Relaxed point defects in ZrTeRu (F-43m)

Each is one defect in a periodic cell, named by the atoms that it adds and removes. Nearby atoms may have rearranged, and its site needn't be the most stable one. Unless it was free, the lattice is the bulk crystal's, which may come from another functional.

Zr in place of one Te atom (Ru16Te15Zr17, charge +1, atomic moments summing to 0.7 μB), loosely relaxed in r2SCAN+rVV10:
48
Lattice="-6.2724 6.2724 -6.2724 6.2724 6.2724 -6.2724 -6.2724 -6.2724 -6.2724" pbc="T T T"
Zr -3.147 6.236 -15.683
Ru -4.734 4.698 -14.105
Zr -3.137 3.141 -12.555
Te -3.168 6.283 -12.557
Zr -0.04 6.298 -12.576
Te -9.389 0.006 -12.543
Te -6.276 3.098 -12.546
Te -0.005 3.151 -12.544
Ru -1.562 -1.563 -10.977
Ru -4.675 1.552 -10.997
Ru -1.582 4.727 -11.006
Ru 1.538 7.845 -10.994
Ru -7.859 4.647 -10.924
Te -6.276 0.002 -9.451
Zr -3.136 -0.007 -9.408
Te -0.004 0.004 -9.398
Zr -9.369 3.14 -9.414
Zr -6.127 3.136 -9.412
Te -3.106 3.138 -9.41
Zr -0.055 3.135 -9.414
Zr -3.136 6.278 -9.419
Te -0.004 6.271 -9.426
Zr 3.125 6.312 -9.415
Zr -0.011 9.409 -9.413
Te 3.125 9.411 -9.411
Ru -4.732 -1.558 -7.851
Ru -7.858 1.624 -7.903
Ru 1.611 4.66 -7.891
Ru -1.562 7.833 -7.853
Ru -7.834 -4.699 -7.84
Ru -1.582 1.543 -7.822
Ru -4.675 4.72 -7.83
Zr -6.255 -6.256 -6.26
Zr -3.147 -3.134 -6.312
Te -3.169 -0.008 -6.266
Zr -0.042 -0.028 -6.25
Zr -3.136 3.13 -6.27
Te -0.004 3.124 -6.279
Te -6.276 3.175 -6.276
Zr 0.018 6.256 -6.293
Te 3.155 6.269 -6.28
Zr 3.125 3.133 -6.245
Ru -4.663 -4.662 -4.666
Ru 1.538 1.555 -4.706
Ru -1.561 4.697 -4.716
Te -0.003 0.001 -3.1
Zr -0.01 3.136 -3.142
Te 3.125 3.138 -3.14

Zr in place of one Te atom (Ru16Te15Zr17, charge -1, atomic moments summing to 0.7 μB), loosely relaxed in r2SCAN+rVV10:
48
Lattice="-6.2724 6.2724 -6.2724 6.2724 6.2724 -6.2724 -6.2724 -6.2724 -6.2724" pbc="T T T"
Ru -4.683 7.85 -17.223
Te -3.154 3.13 -15.672
Zr -3.155 6.242 -15.673
Ru -1.571 1.567 -14.098
Ru -4.737 4.687 -14.091
Te -9.412 -0.005 -12.534
Zr -6.287 -0.003 -12.53
Te -6.284 3.11 -12.535
Zr -3.144 3.133 -12.538
Te -0.01 3.127 -12.534
Te -3.157 6.273 -12.541
Zr -0.022 6.269 -12.542
Te -0.01 9.422 -12.536
Ru -1.571 -1.57 -10.961
Ru -4.689 1.548 -10.98
Ru -1.586 4.716 -10.989
Ru 1.534 7.84 -10.983
Ru -7.858 4.659 -10.932
Te -3.154 -3.142 -9.399
Te -6.283 -0.006 -9.419
Zr -3.144 -0.01 -9.395
Te -0.01 -0.004 -9.401
Zr -9.385 3.127 -9.399
Zr -6.186 3.129 -9.4
Te -3.112 3.131 -9.399
Zr -0.005 3.128 -9.401
Zr -3.143 6.266 -9.406
Te -0.008 6.264 -9.397
Zr 3.118 6.287 -9.401
Zr -0.017 9.4 -9.399
Ru -7.857 1.596 -7.868
Ru 1.59 4.678 -7.851
Ru -4.738 -1.563 -7.841
Ru -1.586 1.539 -7.813
Ru -4.688 4.707 -7.821
Ru -1.571 7.824 -7.841
Zr -3.155 -3.144 -6.287
Te -3.158 -0.013 -6.256
Zr -0.023 -0.014 -6.259
Zr -3.143 3.123 -6.263
Te -0.008 3.132 -6.267
Te 3.133 6.264 -6.265
Zr 6.259 6.259 -6.269
Zr 3.118 3.128 -6.241
Ru 1.534 1.546 -4.689
Ru -1.57 4.687 -4.704
Te -0.01 -0.007 -3.108
Zr -0.017 3.128 -3.128

Ru in place of one Zr atom (Ru17Te16Zr15, charge +2, atomic moments summing to 1.9 μB), relaxed in r2SCAN+rVV10:
48
Lattice="-6.2724 6.2724 -6.2724 6.2724 6.2724 -6.2724 -6.2724 -6.2724 -6.2724" pbc="T T T"
Ru -4.698 4.666 -14.133
Zr -9.439 3.103 -12.601
Te -6.288 3.123 -12.559
Te -3.152 6.258 -12.559
Zr -3.139 3.103 -12.523
Ru -4.721 1.57 -10.976
Ru -1.607 4.685 -10.972
Te 3.071 3.075 -9.471
Zr -9.439 -0.056 -9.442
Te -6.288 -0.014 -9.422
Zr -3.139 0.023 -9.442
Te -0.016 -0.014 -9.38
Zr -6.33 3.133 -9.412
Zr -0.056 3.106 -9.439
Te -3.2 3.168 -9.377
Zr 3.134 6.217 -9.409
Zr -3.166 6.295 -9.41
Te -0.015 6.259 -9.423
Zr 0.024 9.406 -9.439
Ru -4.698 -1.588 -7.879
Ru -7.88 1.553 -7.879
Ru -1.607 1.573 -7.86
Ru 1.552 4.669 -7.876
Ru -1.585 7.842 -7.876
Ru -4.823 4.789 -7.757
Te -6.288 -3.107 -6.287
Zr -6.289 -0.017 -6.289
Te -3.152 -0.014 -6.287
Zr -0.016 -0.016 -6.29
Te -6.288 3.074 -6.288
Zr -3.166 3.136 -6.25
Te -0.016 3.122 -6.287
Zr 3.134 3.136 -6.329
Te -3.112 6.258 -6.288
Zr -0.017 6.257 -6.288
Te 3.077 6.258 -6.287
Ru -4.825 -4.825 -4.825
Ru 4.791 4.791 -4.825
Ru -1.607 -1.607 -4.72
Ru -4.699 1.553 -4.7
Ru 1.574 1.573 -4.72
Ru -1.585 4.669 -4.703
Te -0.016 -0.015 -3.199
Te 3.168 3.168 -3.198
Te -3.105 3.074 -3.105
Zr 0.024 3.106 -3.139
Ru -1.481 1.447 -1.482
Ru -0.019 -0.019 -0.02

Ru in place of one Te atom (Ru17Te15Zr16, charge -4, atomic moments summing to 1.8 μB), relaxed in r2SCAN+rVV10:
48
Lattice="-6.2724 6.2724 -6.2724 6.2724 6.2724 -6.2724 -6.2724 -6.2724 -6.2724" pbc="T T T"
Zr -3.152 6.433 -15.675
Ru -7.845 1.574 -14.107
Ru -4.696 4.711 -14.123
Te -6.269 3.153 -12.556
Zr -6.237 6.3 -12.578
Zr -6.298 0.025 -12.524
Zr -3.137 3.133 -12.548
Te -3.114 6.271 -12.544
Te 0.005 9.393 -12.538
Ru 1.474 1.499 -11.051
Ru -7.846 -1.557 -10.975
Ru -4.702 1.568 -10.981
Ru -1.571 4.693 -10.972
Ru -7.754 4.77 -11.046
Ru -4.695 7.846 -10.992
Ru -1.574 10.968 -10.994
Te -6.269 -0.006 -9.396
Zr -3.138 0.001 -9.416
Te -0.013 -0.012 -9.422
Ru -9.387 3.132 -9.417
Zr -6.388 3.138 -9.41
Te -3.143 3.137 -9.412
Zr 0.114 3.136 -9.413
Zr 3.122 6.112 -9.419
Zr -3.136 6.27 -9.411
Te -0.011 6.286 -9.404
Zr 0 9.408 -9.413
Ru -1.571 1.577 -7.856
Ru -4.696 -1.574 -7.839
Ru -7.753 1.503 -7.778
Ru -4.701 4.703 -7.846
Ru 1.473 4.775 -7.774
Zr 3.123 3.13 -6.436
Te -6.285 -3.145 -6.289
Te -3.113 0.005 -6.278
Zr -3.136 3.139 -6.279
Te -0.012 3.145 -6.263
Te -3.153 6.274 -6.275
Te 3.12 6.274 -6.275
Zr -6.237 -0.029 -6.249
Zr -3.152 -3.126 -6.118
Ru -4.694 1.557 -4.703
Te 0.005 0.012 -3.157
Te -3.135 3.138 -3.139
Zr 0 3.137 -3.142
Te 3.138 3.137 -3.139
Ru -1.574 1.555 -1.582
Zr -0.029 -0.028 -0.033

Ru in place of one Te atom (Ru17Te15Zr16, charge -3, atomic moments summing to 2.8 μB), relaxed in r2SCAN+rVV10:
48
Lattice="-6.2724 6.2724 -6.2724 6.2724 6.2724 -6.2724 -6.2724 -6.2724 -6.2724" pbc="T T T"
Zr -3.146 6.403 -15.675
Ru -7.841 1.567 -14.11
Ru -4.698 4.711 -14.119
Te -6.27 3.144 -12.556
Zr -3.139 3.132 -12.555
Zr -6.246 6.289 -12.567
Te -9.423 0.01 -12.54
Zr -6.288 0.01 -12.539
Te -3.117 6.277 -12.55
Te 0.004 9.403 -12.539
Ru -7.842 -1.559 -10.982
Ru -4.692 1.557 -10.993
Ru 1.495 1.551 -11
Ru -7.769 4.731 -11.008
Ru -1.585 4.703 -10.982
Ru -4.698 7.841 -10.99
Te -6.271 -0.005 -9.405
Zr -3.139 -0.005 -9.418
Te -0.009 -0.008 -9.412
Ru -9.386 3.133 -9.416
Zr -6.312 3.138 -9.411
Te -3.152 3.138 -9.411
Zr 0.009 3.136 -9.413
Zr -3.138 6.277 -9.41
Te -0.006 6.281 -9.413
Te -3.134 9.41 -9.411
Zr 0.001 9.408 -9.413
Ru -4.698 -1.57 -7.839
Ru -7.769 1.542 -7.816
Ru -1.586 1.567 -7.846
Ru -4.691 4.715 -7.835
Ru 1.494 4.721 -7.825
Zr 3.128 3.128 -6.402
Te -6.282 -3.135 -6.286
Zr -6.246 -0.017 -6.26
Te -3.118 -0.001 -6.272
Zr -3.138 3.14 -6.273
Te -0.008 3.135 -6.266
Te 3.122 6.266 -6.284
Zr -3.146 -3.126 -6.15
Ru -4.697 1.558 -4.708
Ru 4.702 4.703 -4.72
Zr -3.145 -0.13 -3.148
Te 0.003 0.01 -3.147
Te -3.134 3.138 -3.139
Zr 0 3.137 -3.142
Ru -1.571 1.557 -1.575
Zr -0.018 -0.012 -0.017

Ru in place of one Te atom (Ru17Te15Zr16, charge -5, atomic moments summing to 0.9 μB), loosely relaxed in r2SCAN+rVV10:
48
Lattice="-6.2724 6.2724 -6.2724 6.2724 6.2724 -6.2724 -6.2724 -6.2724 -6.2724" pbc="T T T"
Zr -3.139 6.459 -15.675
Ru -7.85 1.578 -14.109
Ru -4.696 4.712 -14.126
Te -6.266 3.155 -12.559
Zr -6.228 6.309 -12.589
Zr -6.318 0.038 -12.512
Te -3.162 0.004 -12.544
Zr -3.137 3.134 -12.547
Te -3.113 6.267 -12.539
Te 0.002 9.388 -12.539
Ru 1.469 1.491 -11.059
Ru -7.73 4.792 -11.078
Ru -7.849 -1.56 -10.973
Ru -4.703 1.577 -10.972
Ru -1.572 4.691 -10.969
Te -6.265 -0.01 -9.395
Zr -3.136 0.003 -9.416
Te -0.008 -0.007 -9.429
Ru -9.394 3.136 -9.411
Zr -6.423 3.138 -9.41
Te -3.141 3.139 -9.411
Zr 0.14 3.142 -9.408
Zr -3.139 6.269 -9.412
Te -0.01 6.286 -9.395
Zr -0.001 9.409 -9.415
Ru -1.572 1.58 -7.858
Ru -4.704 4.696 -7.853
Ru -4.696 -1.578 -7.839
Ru -7.729 1.47 -7.756
Ru 1.446 4.797 -7.753
Zr 3.131 3.135 -6.482
Te -6.28 -3.153 -6.284
Te -3.113 0.01 -6.282
Zr -3.139 3.137 -6.28
Te -0.01 3.155 -6.263
Te -3.159 6.27 -6.279
Zr -6.226 -0.04 -6.24
Zr -3.14 -3.126 -6.092
Ru -4.698 1.556 -4.701
Ru 1.574 1.575 -4.722
Ru 4.699 4.699 -4.723
Te 0.002 0.01 -3.161
Zr -3.143 -0.203 -3.141
Te -3.136 3.132 -3.138
Zr -0.002 3.134 -3.141
Te 3.137 3.139 -3.146
Ru -1.574 1.553 -1.578
Zr -0.039 -0.033 -0.038

Te in place of one Zr atom (Ru16Te17Zr15, charge -2), relaxed in r2SCAN+rVV10:
48
Lattice="-6.2724 6.2724 -6.2724 6.2724 6.2724 -6.2724 -6.2724 -6.2724 -6.2724" pbc="T T T"
Te -6.247 6.266 -15.586
Ru -4.674 4.686 -14.084
Ru -1.592 7.811 -14.129
Zr -9.412 3.123 -12.561
Te -9.246 0.001 -12.529
Te -0.008 0.059 -12.535
Te -6.272 3.137 -12.547
Zr -3.128 3.119 -12.539
Zr -6.273 6.269 -12.548
Te -3.136 6.274 -12.54
Ru -4.732 1.598 -10.953
Ru 1.57 1.593 -10.956
Ru -1.586 4.72 -10.971
Ru -4.692 7.847 -10.998
Ru -1.586 10.914 -10.923
Zr -9.401 -0.012 -9.413
Te -6.267 0.001 -9.409
Zr -3.118 -0.002 -9.438
Te -9.416 3.128 -9.416
Te -3.14 3.133 -9.411
Zr -0.014 3.112 -9.434
Zr -6.284 3.151 -9.396
Zr -3.157 6.268 -9.387
Te -0.008 6.273 -9.414
Zr 3.128 6.261 -9.412
Te -3.133 9.406 -9.414
Zr 0.009 9.422 -9.431
Ru -4.684 -1.549 -7.858
Ru -4.684 4.634 -7.912
Ru 1.528 4.656 -7.895
Ru -1.54 7.874 -7.876
Ru -1.58 1.575 -7.831
Te -6.268 -3.038 -6.277
Zr -6.273 0.004 -6.277
Te -3.137 0.004 -6.282
Te -6.277 3.052 -6.276
Te -0.003 3.132 -6.274
Zr 3.143 3.149 -6.276
Zr -3.149 3.153 -6.28
Zr -0.003 6.271 -6.277
Te 2.968 6.266 -6.295
Ru -1.6 -1.586 -4.742
Ru -4.686 1.54 -4.699
Ru -1.533 4.659 -4.66
Te -0.025 -0.005 -3.233
Te -3.132 3.128 -3.136
Zr 0.012 3.113 -3.122
Ru -1.575 1.598 -1.605

Te in place of one Zr atom (Ru16Te17Zr15, charge -4), loosely relaxed in r2SCAN+rVV10:
48
Lattice="-6.2724 6.2724 -6.2724 6.2724 6.2724 -6.2724 -6.2724 -6.2724 -6.2724" pbc="T T T"
Te -6.26 6.215 -15.572
Ru -4.673 4.667 -14.067
Ru -1.581 7.815 -14.113
Zr -9.416 3.118 -12.53
Te -6.283 3.138 -12.532
Zr -3.127 3.117 -12.546
Zr -6.272 6.268 -12.549
Te -3.133 6.273 -12.548
Te 0.011 9.295 -12.49
Ru -1.582 4.724 -10.988
Ru -4.756 1.612 -10.935
Ru -10.881 1.662 -10.882
Ru -1.591 10.905 -10.917
Zr 0.009 3.086 -9.46
Zr -9.414 0.016 -9.426
Te -6.282 0.014 -9.409
Zr -3.123 -0.002 -9.434
Te -3.112 3.114 -9.431
Te -9.387 3.151 -9.393
Zr -6.264 3.18 -9.366
Zr -3.143 6.249 -9.4
Te -0.011 6.254 -9.415
Zr 3.146 6.264 -9.396
Te -3.138 9.398 -9.403
Zr 0.006 9.386 -9.395
Ru -4.674 -1.524 -7.881
Ru -4.599 4.599 -7.943
Ru 1.517 4.654 -7.893
Ru -1.534 7.863 -7.872
Ru -1.579 1.557 -7.824
Te -6.265 -3.026 -6.331
Zr -6.272 -0.004 -6.279
Te -3.133 -0.003 -6.276
Zr -3.14 3.143 -6.296
Te -0.009 3.131 -6.292
Zr 3.15 3.155 -6.279
Te -3.027 6.267 -6.276
Zr -0.034 6.27 -6.278
Te 2.9 6.275 -6.28
Te 6.103 6.273 -6.274
Ru 1.598 1.601 -4.76
Ru -1.583 -1.568 -4.733
Ru -4.674 1.511 -4.674
Ru -1.532 4.672 -4.68
Te 0.006 0.056 -3.251
Zr 0.004 3.15 -3.158
Te -3.139 3.142 -3.147
Ru -1.596 1.622 -1.634

Te in place of one Zr atom (Ru16Te17Zr15, charge -3, atomic moments summing to 0.7 μB), relaxed in r2SCAN+rVV10:
48
Lattice="-6.2724 6.2724 -6.2724 6.2724 6.2724 -6.2724 -6.2724 -6.2724 -6.2724" pbc="T T T"
Te -6.27 6.243 -15.582
Ru -4.68 4.678 -14.083
Ru -1.585 7.814 -14.121
Zr -6.274 6.268 -12.55
Zr -9.417 3.115 -12.541
Te -6.279 3.137 -12.54
Zr -3.131 3.119 -12.546
Te -3.136 6.272 -12.549
Te 0.008 9.304 -12.52
Ru -1.587 4.726 -10.979
Ru -4.679 7.86 -11.02
Ru -4.748 1.612 -10.935
Ru 1.625 1.639 -10.906
Ru -1.584 10.918 -10.928
Zr -9.416 0.005 -9.429
Te -6.278 0.006 -9.409
Zr -3.129 -0.002 -9.429
Te -9.402 3.141 -9.404
Te -3.127 3.127 -9.419
Zr -0.001 3.099 -9.447
Zr -6.274 3.167 -9.379
Zr -3.142 6.262 -9.4
Te -0.005 6.263 -9.415
Zr 3.144 6.263 -9.397
Te -3.135 9.405 -9.41
Zr 0.008 9.407 -9.416
Ru -4.681 -1.538 -7.869
Ru -4.645 4.628 -7.917
Ru 1.526 4.656 -7.89
Ru -1.533 7.871 -7.88
Ru -1.586 1.566 -7.82
Te -6.273 -3.037 -6.302
Zr -6.274 -0.004 -6.278
Te -3.136 -0.004 -6.276
Zr -3.14 3.145 -6.283
Te -0.004 3.131 -6.283
Zr 3.147 3.151 -6.281
Te -2.997 6.267 -6.277
Zr -0.019 6.269 -6.277
Te 2.928 6.274 -6.276
Te 6.186 6.266 -6.282
Ru -1.587 -1.576 -4.733
Ru -4.678 1.525 -4.686
Ru -1.532 4.664 -4.674
Te 0.005 0.025 -3.242
Te -3.135 3.136 -3.14
Zr 0.008 3.129 -3.139
Ru -1.585 1.613 -1.625

Te in place of one Ru atom (Ru15Te17Zr16, charge -2, atomic moments summing to 1.3 μB), loosely relaxed in r2SCAN+rVV10:
48
Lattice="-6.2724 6.2724 -6.2724 6.2724 6.2724 -6.2724 -6.2724 -6.2724 -6.2724" pbc="T T T"
Ru -4.597 4.669 -14.079
Te -6.323 3.143 -12.551
Zr -3.142 3.159 -12.568
Te -3.135 6.31 -12.557
Te -3.126 0.041 -12.549
Ru -4.714 1.6 -11.011
Ru -1.596 4.775 -10.969
Te 1.197 1.217 -10.63
Te -3.144 -3.13 -9.368
Zr -9.291 -0.051 -9.355
Te -6.261 0.034 -9.44
Zr -3.226 0.029 -9.436
Te -3.126 3.142 -9.448
Zr -6.245 3.164 -9.426
Zr -0.048 3.275 -9.358
Zr -3.117 6.288 -9.444
Te 0.025 6.294 -9.436
Zr 0.006 9.326 -9.425
Te -0.52 -0.517 -8.89
Ru -4.709 -1.504 -7.907
Ru -4.715 4.678 -7.915
Ru -1.51 7.851 -7.906
Ru -7.779 1.562 -7.82
Ru -1.617 1.682 -7.801
Ru 1.558 4.776 -7.814
Te -6.366 -2.979 -6.429
Zr -6.324 6.219 -6.419
Te -2.999 6.192 -6.417
Zr -6.264 0.037 -6.301
Te -3.145 -0.039 -6.275
Zr -3.119 3.139 -6.295
Te 0.028 3.145 -6.285
Te -6.245 3.15 -6.28
Zr 3.155 3.161 -6.276
Zr 0.028 6.29 -6.301
Zr 0 0.011 -6.19
Zr -3.406 -3.377 -6.039
Ru 4.659 4.666 -4.82
Ru -1.517 -1.514 -4.716
Ru -4.685 1.568 -4.728
Ru 1.586 1.589 -4.708
Ru -1.509 4.684 -4.7
Zr -3.116 0.031 -3.152
Te 0.021 0.028 -3.161
Te -3.134 3.151 -3.17
Zr 0.008 3.163 -3.177
Te -3.004 -2.997 -3.053
Ru -1.596 1.559 -1.642

Te in place of one Ru atom (Ru15Te17Zr16, charge -4), loosely relaxed in r2SCAN+rVV10:
48
Lattice="-6.2724 6.2724 -6.2724 6.2724 6.2724 -6.2724 -6.2724 -6.2724 -6.2724" pbc="T T T"
Te -7.006 5.538 -14.947
Ru -4.613 4.659 -14.069
Te -3.065 0.056 -12.553
Zr -3.142 3.186 -12.594
Te -3.131 6.327 -12.618
Te -6.349 3.13 -12.537
Ru -4.694 1.612 -11.022
Ru -1.584 4.804 -11.009
Te 0.939 0.98 -10.39
Te -9.402 -3.062 -9.458
Zr -3.254 0.043 -9.452
Zr -9.243 0.064 -9.475
Te -6.258 0.05 -9.457
Te -3.065 3.147 -9.461
Zr 0.071 3.342 -9.479
Zr -3.096 6.302 -9.466
Te 0.043 6.304 -9.456
Te -9.293 3.25 -9.362
Zr -6.217 3.182 -9.437
Zr 0.024 9.292 -9.443
Te -3.158 -3.141 -9.337
Ru -4.774 -1.481 -7.93
Ru -4.675 4.693 -7.94
Ru -1.476 7.785 -7.936
Ru -7.752 1.596 -7.832
Ru -1.629 1.663 -7.784
Ru 1.598 4.804 -7.831
Zr -6.199 6.342 -6.48
Te -6.342 -2.996 -6.411
Te -3.017 6.225 -6.389
Te -3.159 -0.071 -6.265
Zr -6.253 0.06 -6.317
Zr -3.093 3.136 -6.319
Te -6.231 3.211 -6.29
Te 0.042 3.155 -6.346
Zr 3.179 3.184 -6.276
Zr 0.056 6.301 -6.319
Zr 0.021 0.031 -6.158
Zr -3.716 -3.668 -5.745
Ru 4.646 4.649 -4.803
Ru -4.669 1.587 -4.745
Ru 1.602 1.606 -4.726
Ru -1.48 4.693 -4.734
Ru -1.479 -1.478 -4.648
Te 0.041 0.047 -3.169
Zr -3.095 0.054 -3.167
Zr 0.018 3.178 -3.199
Ru -1.583 1.597 -1.669

Te in place of one Ru atom (Ru15Te17Zr16, charge +3, atomic moments summing to 0.8 μB), loosely relaxed in r2SCAN+rVV10:
48
Lattice="-6.2724 6.2724 -6.2724 6.2724 6.2724 -6.2724 -6.2724 -6.2724 -6.2724" pbc="T T T"
Te -6.505 6.008 -15.419
Ru -7.781 1.607 -14.14
Ru -4.66 4.717 -14.14
Zr -3.196 3.132 -12.552
Te -3.125 6.287 -12.574
Te -3.15 0.006 -12.539
Zr -9.373 3.082 -12.503
Te -6.257 3.127 -12.543
Zr -6.238 6.278 -12.494
Zr -3.104 9.399 -12.529
Ru -4.696 1.56 -10.985
Te 1.11 1.616 -10.973
Ru -7.782 4.719 -11.026
Ru -1.584 4.722 -10.969
Ru -4.663 7.834 -10.982
Ru -1.568 10.959 -10.993
Ru -7.778 -1.598 -10.939
Zr -9.381 0.058 -9.478
Te -6.259 0.002 -9.417
Zr -3.191 -0.008 -9.412
Zr -6.214 3.138 -9.408
Te -3.164 3.123 -9.422
Te -6.236 6.28 -9.432
Zr -3.108 6.274 -9.428
Te 0.038 6.3 -9.426
Te -3.122 9.391 -9.392
Zr 0.036 9.351 -9.427
Te -9.204 3.246 -9.289
Zr -0.183 3.314 -9.236
Ru -4.706 4.687 -7.859
Ru -4.659 -1.596 -7.827
Ru -7.777 1.52 -7.822
Ru -1.581 1.572 -7.827
Ru 1.573 4.712 -7.834
Te -6.526 -2.86 -6.55
Zr -6.413 6.127 -6.422
Te -2.95 6.16 -6.377
Te -3.125 -0.025 -6.258
Zr -6.238 0.056 -6.264
Te -6.234 3.115 -6.265
Zr -3.106 3.114 -6.273
Zr 0.053 6.26 -6.285
Te 0.04 3.119 -6.249
Ru -4.663 1.565 -4.712
Zr 0.036 3.116 -3.197
Te -3.122 3.156 -3.155
Zr -3.105 0.013 -3.147
Ru -1.572 1.549 -1.591

Te in place of one Ru atom (Ru15Te17Zr16, charge -1, atomic moments summing to 0.6 μB), loosely relaxed in r2SCAN+rVV10:
48
Lattice="-6.2724 6.2724 -6.2724 6.2724 6.2724 -6.2724 -6.2724 -6.2724 -6.2724" pbc="T T T"
Te -4.839 7.582 -17.127
Zr -3.057 6.163 -15.564
Ru -4.627 4.659 -14.07
Te -3.146 0.029 -12.529
Zr -9.511 3.028 -12.495
Te -6.3 3.14 -12.542
Zr -3.148 3.147 -12.544
Te -3.154 6.3 -12.529
Ru -4.717 1.592 -10.989
Ru -7.804 -1.599 -10.933
Ru -1.616 4.758 -10.944
Te -3.15 -3.131 -9.392
Te -6.276 0.032 -9.431
Zr -3.21 0.014 -9.408
Te -3.146 3.145 -9.424
Zr -6.267 3.154 -9.416
Zr -0.04 3.157 -9.355
Zr -3.128 6.28 -9.447
Te 0.013 6.27 -9.425
Zr -0.003 9.362 -9.417
Te -0.358 -0.313 -9.048
Ru -4.688 -1.504 -7.902
Ru -4.758 4.679 -7.886
Ru -1.508 7.899 -7.913
Ru -7.818 1.547 -7.82
Ru -1.645 1.674 -7.783
Ru 1.531 4.765 -7.792
Te -2.914 6.127 -6.496
Te -6.383 -2.95 -6.414
Zr -6.362 6.174 -6.41
Zr -6.286 0.037 -6.29
Te -3.157 -0.017 -6.266
Te -6.269 3.129 -6.267
Zr -3.148 3.134 -6.272
Te 0.009 3.139 -6.268
Zr 3.131 3.152 -6.264
Zr 0.035 6.28 -6.288
Zr -0.023 -0.001 -6.213
Ru 4.649 4.661 -4.783
Ru -1.528 -1.519 -4.74
Ru -4.708 1.563 -4.711
Ru 1.568 1.582 -4.702
Te 0.008 0.025 -3.157
Te -3.145 3.122 -3.15
Zr -0.003 3.156 -3.156
Zr -3.13 0.031 -3.13
Te -3.017 -2.956 -3.017
Ru -1.598 1.544 -1.602

Te in place of one Ru atom (Ru15Te17Zr16, charge -3, atomic moments summing to 0.6 μB), loosely relaxed in r2SCAN+rVV10:
48
Lattice="-6.2724 6.2724 -6.2724 6.2724 6.2724 -6.2724 -6.2724 -6.2724 -6.2724" pbc="T T T"
Ru -4.607 4.665 -14.073
Te -3.092 0.053 -12.552
Zr -3.156 3.179 -12.588
Te -3.128 6.318 -12.603
Zr -3.095 9.446 -12.554
Te -6.346 3.14 -12.546
Ru -1.606 10.933 -11.097
Ru -4.708 1.61 -11.019
Ru -1.583 4.792 -10.995
Ru -7.765 4.778 -10.945
Te 1.013 1.045 -10.453
Te -9.401 -3.076 -9.451
Zr -3.247 0.044 -9.451
Te -3.091 3.146 -9.459
Zr -3.101 6.297 -9.462
Zr -9.244 0.033 -9.444
Te -6.253 0.041 -9.449
Zr -6.229 3.174 -9.435
Zr 0.012 3.316 -9.413
Te 0.039 6.3 -9.449
Zr 0.025 9.3 -9.439
Te -3.146 -3.136 -9.348
Te -0.687 -0.675 -8.737
Ru -4.748 -1.494 -7.917
Ru -4.689 4.688 -7.93
Ru -1.488 7.807 -7.921
Ru -7.764 1.584 -7.836
Ru -1.61 1.684 -7.793
Ru 1.584 4.793 -7.826
Te -6.36 -2.987 -6.422
Te -3.021 6.224 -6.403
Zr -6.258 6.278 -6.45
Te -3.146 -0.061 -6.268
Zr -6.251 0.054 -6.31
Zr -3.096 3.14 -6.309
Te -6.231 3.179 -6.293
Te 0.042 3.158 -6.314
Zr 0.043 6.301 -6.311
Zr 0.021 0.026 -6.167
Zr -3.607 -3.566 -5.843
Ru -4.671 1.578 -4.74
Ru 1.6 1.599 -4.72
Ru -1.492 4.694 -4.722
Te 0.037 0.039 -3.164
Zr -3.1 0.051 -3.161
Zr 0.021 3.172 -3.194
Te -3.023 -3.007 -3.091
Ru -1.582 1.583 -1.658
